Relaxed structures: amorphous Ta33Hf31La30Al6 oxide

A learned potential made each cell by melting and quenching, and DFT then relaxed it at 0 K.

A cell of the glass, with its volume free (Al2Hf10La11O67Ta11), relaxed in r2SCAN+rVV10:
101
Lattice="11.1501 0 0 0 11.1501 0 0 0 11.1501" pbc="T T T"
O 7.255 0.374 0.108
Ta 0.989 6.121 0.305
Al 1.178 9.586 0.264
O 7.95 4.535 0.449
Hf 5.035 1.164 0.484
La 0.965 2.16 0.752
O 9.821 2.385 0.779
O 5.393 6.443 0.806
O 4.827 10.387 0.859
O 10.43 5.853 1.037
La 7.879 6.945 1.195
O 1.08 8.064 1.159
O 1.478 10.952 1.32
Hf 8.299 1.312 1.515
O 6.787 8.973 1.515
Hf 9.416 4.206 1.789
O 2.071 5.918 2.043
La 4.668 8.388 2.029
La 4.319 4.724 2.076
O 3.674 1.342 2.189
O 6.418 1.289 2.543
O 0.098 3.663 2.644
O 9.25 0.16 2.694
Ta 2.547 0.053 2.94
O 8.447 5.425 3.025
O 2.693 9.243 3.029
O 8.475 2.778 3.061
O 8.927 8.106 3.148
Hf 1.455 7.645 3.179
O 5.834 6.695 3.313
O 1.205 1.178 3.532
O 5.931 3.953 3.481
O 2.775 3.708 3.576
O 11.11 6.318 3.821
O 5.265 9.77 3.845
La 7.588 9.96 3.778
Ta 1.183 4.7 3.88
Ta 6.717 2.313 4.198
O 0.336 8.917 4.198
Hf 7.011 5.58 4.401
La 10.198 1.787 4.549
O 2.454 6.199 4.543
Ta 9.817 7.805 4.765
O 3.055 11.057 4.978
O 7.875 0.986 5.069
O 0.718 3.671 5.33
La 2.8 2.25 5.523
O 7.419 3.741 5.468
O 9.243 9.389 5.546
O 5.388 2.057 5.577
O 8.325 6.75 5.565
Hf 4.552 9.765 5.653
O 3.45 8.175 5.777
O 5.669 5.885 6.082
O 0.534 0.891 6.221
Hf 3.573 6.173 6.302
O 0.042 7.466 6.261
La 1.246 9.65 6.324
O 6.376 9.656 6.369
O 3.838 4.148 6.564
Hf 5.875 3.821 6.943
O 9.639 2.316 7.041
La 7.354 0.472 7.472
O 1.931 5.645 7.539
O 10.335 5.053 7.642
La 7.178 7.319 7.591
O 3.202 1.811 7.814
Al 9.099 3.84 7.788
O 7.586 4.81 7.812
O 3.699 9.888 7.801
Ta 0.259 6.529 7.885
Ta 11.039 1.194 8.026
O 4.335 6.941 8.163
O 1.621 8.166 8.173
O 6.587 2.481 8.252
O 9.65 7.89 8.312
O 1.231 11.019 8.419
O 9.601 11.134 8.488
O 7.491 9.678 8.841
O 5.218 4.535 8.869
La 2.763 3.773 9.035
Hf 3.231 0.35 9.115
Ta 3.259 8.399 9.071
O 0.636 2.376 9.24
O 8.804 3.305 9.45
Ta 9.405 9.35 9.429
O 5.173 0.16 9.701
O 0.259 6.657 9.805
Ta 7.114 3.976 9.865
O 6.842 6.093 9.879
Ta 4.868 6.136 10.139
O 5.1 8.297 10.083
O 2.602 9.714 10.334
O 2.875 6.919 10.379
O 10.88 9.782 10.498
O 3.187 1.681 10.676
Hf 6.451 9.76 10.745
O 8.391 8.667 10.837
O 3.954 4.662 10.939
O 6.102 2.823 11.048
O 1.376 4.326 11.055

A cell of the glass, with its volume free (Al2Hf11La9O66Ta11), relaxed in r2SCAN+rVV10:
99
Lattice="11.1015 0 0 0 11.1015 0 0 0 11.1015" pbc="T T T"
O 1.028 10.642 0.018
O 3.733 1.425 0.171
La 7.73 8.682 0.195
Hf 7.08 4.704 0.276
O 9.509 7.042 0.557
O 9.011 1.591 0.653
O 1.078 8.297 1.033
O 9.779 10.281 1.128
La 10.742 3.396 1.195
O 3.342 6.263 1.296
O 7.182 11.043 1.454
O 8.725 4.628 1.649
O 7.064 6.403 1.563
O 0.658 1.167 1.663
O 5.679 4.054 1.676
Ta 2.632 1.35 1.77
O 2.336 3.304 1.763
Ta 3.949 4.588 2.004
Hf 3.008 8.201 2.03
O 2.725 10.446 2.029
Hf 0.545 10.084 2.09
Ta 9.01 6.442 2.328
Ta 8.845 0.559 2.386
O 7.932 8.383 2.492
O 4.918 8.568 2.486
O 10.795 5.568 2.845
O 4.266 1.654 2.929
O 10.249 8.036 2.978
O 9.247 2.261 3.295
O 4.944 5.933 3.338
Hf 6.351 7.298 3.303
La 5.545 10.775 3.276
O 1.441 8.862 3.539
O 10.332 10.808 3.51
O 2.421 6.668 3.551
O 1.962 1.526 3.829
Ta 0.548 7.022 3.772
O 7.775 0.074 3.9
O 3.49 4.151 3.911
O 8.22 6.471 4.247
Al 3.376 2.452 4.265
O 6.473 8.736 4.729
La 8.866 9.177 4.707
Al 8.727 2.754 4.929
Hf 3.756 6.05 5.022
La 0.415 0.786 5.387
O 7.089 2.409 5.541
O 9.358 4.291 5.533
O 11.078 6.979 5.513
O 4.983 10.75 5.541
O 3.48 8.086 5.682
O 3.709 2.365 5.963
O 5.379 6.518 6.117
O 9.415 1.659 6.19
O 2.605 5.155 6.329
Hf 5.289 8.726 6.328
Ta 8.889 5.96 6.357
O 10.525 9.778 6.471
O 2.179 10.837 6.501
O 0.979 2.736 6.6
O 8.647 7.854 6.687
La 1.485 8.669 6.856
Hf 3.919 0.594 6.998
Ta 7.431 1.262 7.018
O 7.8 10.48 6.952
Ta 2.529 3.533 7.326
O 7.433 5.345 7.281
O 10.061 5.712 7.897
O 4.609 9.969 7.878
O 5.76 1.274 8.019
Hf 9.208 9.385 8.035
La 10.268 3.25 8.118
Hf 5.658 5.936 8.183
O 6.008 8.02 8.193
O 4.336 4.305 8.343
O 3.137 1.92 8.436
O 8.278 1.923 8.534
O 1.509 4.173 8.732
O 3.861 7.001 8.738
O 2.562 9.411 8.896
O 10.958 9.881 9.118
O 8.956 7.84 9.342
O 0.623 7.397 9.4
Ta 4.455 8.768 9.355
O 8.591 10.54 9.712
Hf 4.35 2.81 9.847
Ta 9.98 6.238 9.885
O 10.912 2.111 9.992
O 8.791 4.779 10.08
O 6.267 5.986 10.089
La 2.424 5.793 10.188
Ta 1.322 8.988 10.266
La 6.888 0.856 10.411
O 6.271 3.061 10.383
Hf 10.325 0.333 10.525
O 5.697 9.626 10.478
O 0.203 5.232 10.854
O 3.22 8.424 10.976
O 3.748 4.17 11.066

A cell of the glass, with its volume free (Al2Hf10La11O67Ta11), relaxed in r2SCAN+rVV10:
101
Lattice="11.1932 0 0 0 11.1932 0 0 0 11.1932" pbc="T T T"
O 1.077 2.607 0.09
Hf 9.933 6.303 0.283
Ta 8.046 0.446 0.541
Hf 4.979 9.34 0.572
O 3.371 8.281 0.79
O 9.468 10.415 0.761
O 7.961 5.752 0.926
La 2.753 1.116 0.993
O 6.294 7.834 1.035
O 7.287 2.199 1.14
Ta 0.091 3.467 1.393
O 1.137 10.043 1.385
La 4.109 4.773 1.515
O 4.148 2.658 1.602
O 9.794 2.359 1.822
O 9.398 7.722 1.798
Ta 10.599 9.27 1.858
O 4.242 10.569 2.044
O 10.654 5.326 2.088
O 1.686 4.348 2.274
O 0.695 7.696 2.545
O 7.736 0.282 2.559
O 1.001 1.856 2.642
La 7.408 6.964 2.877
Ta 8.251 2.159 2.952
La 2.864 8.796 3.051
Ta 0.994 5.969 3.19
O 2.891 6.31 3.321
O 5.326 8.241 3.536
O 10.189 9.957 3.467
O 6.473 2.477 3.712
La 5.38 0.452 3.781
O 8.439 3.99 3.813
O 5.596 5.142 3.84
O 9.227 1.46 4.434
O 3.225 1.731 4.376
Ta 1.315 1.987 4.469
Al 6.76 4.027 4.452
O 11.137 3.335 4.797
O 0.748 5.953 5.059
O 4.021 9.983 5.112
O 6.895 10.129 5.054
O 1.659 8.593 5.206
O 0.986 0.349 5.316
Ta 5.707 8.656 5.343
O 7.033 7.253 5.352
La 3.821 5.434 5.484
O 9.923 8.101 5.63
La 9.142 10.527 5.555
Hf 9.236 3.019 5.835
O 2.25 3.424 5.81
O 5.287 1.37 5.898
Al 3.727 2.244 6.095
O 7.276 3.848 6.125
O 4.216 7.545 6.179
Hf 2.406 10.258 6.341
Ta 0.372 7.796 6.421
O 9.765 4.92 6.586
Hf 0.545 4.354 6.681
O 8.276 1.501 6.832
O 4.691 3.542 6.938
O 2.954 0.991 7.138
O 10.728 2.582 7.175
Hf 6.472 2.16 7.269
La 8.208 6.424 7.27
O 6.033 8.827 7.382
O 0.896 9.351 7.412
O 1.043 6.263 7.479
O 3.609 5.665 7.956
O 3.498 9.821 8.05
O 8.51 10.073 8.015
O 10.183 7.755 8.105
Hf 4.386 7.663 8.219
O 5.787 0.486 8.456
O 1.189 4.013 8.592
O 6.007 6.295 8.577
O 6.642 3.435 8.816
Ta 3.758 0.607 8.921
Hf 6.705 9.92 8.892
Hf 4.811 4.363 9.025
La 11.144 1.785 9.312
Ta 1.885 5.669 9.344
O 2.635 7.519 9.269
Ta 9.723 9.09 9.311
O 4.119 2.387 9.376
O 10.838 10.567 9.454
O 1.983 0.606 9.698
O 8.623 6.054 9.77
O 5.404 8.473 9.863
O 7.963 8.565 9.963
O 8.832 1.407 10.316
La 1.749 9.364 10.285
O 3.23 4.831 10.386
Hf 6.82 6.806 10.537
O 4.022 10.732 10.552
La 7.917 3.698 10.707
O 0.696 6.061 10.695
O 5.758 5.034 10.828
O 10.638 8.263 10.849
O 6.663 10.654 10.981
O 10.201 4.163 11.107

A cell of the glass, with its volume free (Al2Hf11La9O66Ta11), relaxed in r2SCAN+rVV10:
99
Lattice="11.0394 0 0 0 11.0394 0 0 0 11.0394" pbc="T T T"
La 7.97 3.473 0.03
Hf 0.154 4.985 0
O 1.904 1.614 0.06
La 0.289 8.312 0.129
O 0.707 10.56 0.088
O 9.564 6.359 0.19
Ta 0.016 1.338 0.29
O 6.786 0.841 0.435
Hf 3.243 3.128 0.41
O 9.323 0.497 0.5
Hf 2.703 10.733 0.52
Al 4.062 8.113 0.663
O 4.478 1.505 0.932
O 10.403 3.281 0.858
Ta 8.082 10.241 0.875
O 0.991 6.263 1.29
O 4.383 4.421 1.47
O 9.331 8.966 1.483
O 4.263 9.695 1.487
O 7.143 5.068 1.552
Ta 5.602 6.085 1.863
O 3.745 7.089 2.07
O 6.575 7.636 2.075
O 7.998 2.37 2.239
O 1.799 9.005 2.246
O 0.032 1.413 2.268
O 2.417 3.015 2.31
O 2.491 0.398 2.42
Hf 6.035 1.332 2.383
O 7.175 10.595 2.563
La 8.739 6.816 2.651
O 9.706 4.689 2.906
Ta 9.783 2.856 2.952
Hf 1.877 6.982 2.967
Ta 3.441 9.82 3.419
Hf 3.766 3.951 3.489
O 4.903 0.238 3.658
O 5.504 2.837 3.674
Ta 1.575 1.557 3.779
O 5.28 5.549 3.77
O 0.01 7.162 3.788
O 0.428 3.187 4.043
O 2.565 5.491 4.193
O 5.03 8.946 4.254
O 7.841 8.051 4.454
O 2.57 8.325 4.468
Hf 6.96 9.882 4.513
La 0.167 9.459 4.57
O 0.108 0.741 4.715
O 8.947 2.575 4.658
O 9.001 10.348 4.703
O 2.485 10.914 4.728
O 2.957 2.518 4.786
O 8.567 5.667 5.132
La 10.922 5.152 5.227
O 6.948 0.711 5.43
La 6.998 3.93 5.372
La 4.366 7.166 5.501
Hf 9.064 0.901 5.871
La 4.567 1.025 5.938
Hf 8.057 7.255 6.291
O 10.079 8.395 6.412
O 6.735 9.059 6.496
O 6.291 6.242 6.732
O 1.248 6.597 6.719
O 5.255 3.125 6.824
O 3.748 10.048 7.027
O 10.608 1.381 7.115
O 8.535 3.054 7.175
O 0.534 3.972 7.301
O 9.575 6.191 7.536
O 8.563 10.766 7.593
Ta 0.138 7.705 7.795
Ta 10.184 2.925 8.017
O 3.729 7.298 7.961
O 5.982 0.247 8.298
La 2.364 5.169 8.298
O 1.448 8.975 8.288
Ta 7.165 9.804 8.27
O 7.618 7.7 8.429
Al 5.263 3.463 8.53
Ta 3.444 9.189 8.583
O 4.671 5.049 8.81
Hf 5.707 6.769 8.91
O 5.336 8.808 9.035
O 9.907 8.174 9.284
O 0.627 6.375 9.409
Ta 8.943 6.391 9.366
O 4.034 2.58 9.528
O 6.524 2.716 9.494
O 9.713 4.475 9.531
O 10.412 1.974 9.677
O 7.261 5.58 9.705
O 3.717 10.853 9.771
Hf 5.383 1.071 10.04
O 7.545 9.648 10.225
O 1.903 4.257 10.435
O 2.771 8.662 10.63
O 5.124 6.893 10.969

A cell of the glass, with its volume free (Al2Hf10La11O67Ta11), relaxed in r2SCAN+rVV10:
101
Lattice="11.1824 0 0 0 11.1824 0 0 0 11.1824" pbc="T T T"
La 3.297 7.532 0.128
O 4.359 9.647 0.108
O 9.128 3.122 0.219
La 10.341 8.256 0.237
O 3.498 5.113 0.463
O 8.598 0.212 0.789
O 10.202 5.907 0.845
O 11.167 0.979 0.906
O 8.024 8.57 0.858
O 5.272 3.504 1.101
O 1.473 3.918 1.432
Ta 8.706 4.846 1.362
O 1.177 7.226 1.412
O 5.953 11.172 1.65
O 3.067 0.419 1.832
Hf 1.654 1.849 1.921
Ta 4.303 10.247 1.934
O 5.584 8.514 2.17
O 3.054 8.711 2.294
Hf 0.58 5.565 2.372
O 8.024 6.339 2.367
O 10.521 8.952 2.42
Hf 3.892 4.495 2.451
O 7.551 3.924 2.634
O 10.114 4.28 2.644
Ta 7.342 8.195 2.56
La 6.512 1.874 2.825
O 5.236 5.928 2.871
Hf 1.192 8.582 3.125
La 9.997 11.081 3.066
O 3.114 2.725 3.156
O 0.084 1.945 3.287
O 2.501 5.732 3.312
O 1.204 10.587 3.519
O 8.121 9.504 3.653
O 8.669 1.761 3.881
O 0.064 6.833 3.929
O 5.22 3.73 4.039
O 4.599 10.103 4.005
Hf 6.772 5.218 4.055
Ta 10.042 3.099 4.227
La 4.323 7.703 4.262
O 7.04 7.236 4.403
O 5.371 1.171 4.813
O 0.55 3.982 4.786
O 8.775 4.637 4.918
Hf 3.893 2.487 5.05
O 1.935 8.566 5.017
La 9.314 7.978 5.201
O 2.135 1.476 5.28
O 10.576 10.356 5.4
Hf 1.433 10.624 5.608
La 1.555 5.977 5.694
Ta 5.142 10.593 5.826
O 10.153 2.451 6.084
O 6.435 5.067 6.147
O 3.74 6.486 6.128
O 5.45 8.776 6.202
O 2.867 3.839 6.306
Hf 0.971 2.7 6.518
O 3.519 10.878 6.575
Hf 8.191 4.511 6.817
O 8.782 9.283 6.99
O 6.538 0.142 7.078
O 0.652 0.773 7.149
O 7.704 2.58 7.115
La 9.462 0.408 7.247
O 4.749 2.369 7.242
O 8.451 6.631 7.153
O 0.253 4.546 7.346
O 0.256 7.092 7.525
O 1.449 9.618 7.548
La 5.289 6.88 7.67
Al 3.489 3.376 7.891
Ta 6.302 1.708 8.196
O 2.003 2.647 8.455
Ta 8.51 8.176 8.489
Ta 1.528 8.099 8.599
O 9.036 4.444 8.758
O 3.345 7.782 8.781
Ta 10.848 5.428 8.9
O 6.738 8.357 8.961
La 1.712 0.366 9.266
O 6.322 3.577 9.252
O 3.835 4.261 9.34
O 10.616 0.693 9.433
O 8.114 1.686 9.528
O 9.686 6.943 9.51
O 5.548 0.769 9.599
O 1.315 6.208 9.727
O 9.065 9.57 9.654
Al 8.05 3.516 9.905
O 0.119 3.991 10.047
O 1.22 9.045 10.204
O 5.329 6.402 10.345
Hf 2.031 3.913 10.558
Ta 5.335 4.597 10.688
La 6.733 10.206 10.701
Ta 9.678 1.301 10.961
O 2.241 2.034 11.067
O 7.377 4.812 11.083

A cell of the glass, with its volume free (Al2Hf10La9O64Ta11), relaxed in r2SCAN+rVV10:
96
Lattice="10.9497 0 0 0 10.9497 0 0 0 10.9497" pbc="T T T"
O 1.721 6.542 0.266
Hf 8.946 8.993 0.314
O 5.745 3.412 0.641
O 2.087 10.722 0.567
La 7.224 5.617 0.658
O 7.001 9.069 0.736
La 6.775 0.475 0.8
Hf 10.191 3.175 0.997
O 10.936 8.779 1.062
Hf 10.773 6.541 1.199
O 4.462 6.846 1.176
O 0.821 1.92 1.345
O 3.369 1.917 1.254
O 8.918 7.206 1.261
O 9.037 10.769 1.321
O 4.849 10.443 1.487
Al 3.346 0.22 1.676
Al 4.392 3.27 1.685
O 3.12 4.503 1.655
Ta 2.846 6.406 1.918
O 8.47 3.857 2.113
O 0.025 4.651 2.161
La 0.076 10.778 2.329
La 5.704 8.473 2.528
O 6.808 6.337 2.694
O 1.016 6.936 2.757
O 3.219 8.305 2.914
O 10.248 2.354 3.093
La 1.759 3.119 3.239
O 2.635 0.15 3.314
O 6.761 10.805 3.3
O 4.704 2.883 3.404
Ta 9.361 3.946 3.813
O 2.884 5.615 3.875
O 9.356 5.902 4.155
O 7.731 8.444 4.336
O 0.837 9.387 4.319
Ta 2.827 9.453 4.327
Hf 7.338 6.325 4.584
O 5.306 6.857 4.633
O 7.525 4.17 4.733
Ta 7.695 10.238 4.745
O 0.31 4.229 4.805
O 9.558 10.713 4.757
La 0.55 6.649 5.043
O 2.875 2.43 5.286
Ta 4.769 2.62 5.266
O 4.42 9.604 5.305
O 6.516 1.631 5.351
O 9.403 2.749 5.547
Ta 3.82 6.017 5.479
O 2.721 7.775 5.561
O 4.9 4.42 5.759
Ta 0.047 10.186 5.996
O 0.687 1.228 6.071
Ta 7.686 2.892 6.392
O 10.485 8.408 6.398
O 2.105 10.156 6.423
O 4.308 1.075 6.648
Hf 0.239 3.351 6.64
O 2.342 5.419 6.603
O 7.405 6.787 6.578
O 7.133 10.135 6.556
Ta 2.416 1.173 7.043
O 4.757 7.021 7.159
Ta 3.823 8.651 7.18
O 5.876 2.84 7.45
O 8.106 4.452 7.373
O 7.962 1.404 7.642
Hf 6.012 0.568 7.7
O 1.919 2.91 7.665
O 10.137 10.61 7.661
O 10.765 4.926 7.838
La 8.514 8.47 7.875
O 10.095 2.47 8.105
Hf 6.469 5.781 8.09
O 4.93 9.811 8.113
O 2.559 8.096 8.421
O 2.329 0.54 8.797
O 4.728 5.063 8.92
La 2.305 5.037 9.003
Ta 9.434 0.874 9.104
Hf 9.346 4.111 9.115
O 7.275 7.001 9.325
O 7.207 4.307 9.536
O 5.824 1.214 9.574
Hf 5.371 3.223 9.577
O 9.999 8.313 9.625
O 8.199 10.449 9.62
O 3.374 3.021 9.849
La 1.22 9.227 9.946
O 0.037 0.507 10.061
O 0.611 3.382 10.267
O 8.945 2.345 10.393
Hf 1.885 1.773 10.522
O 9.683 5.072 10.847
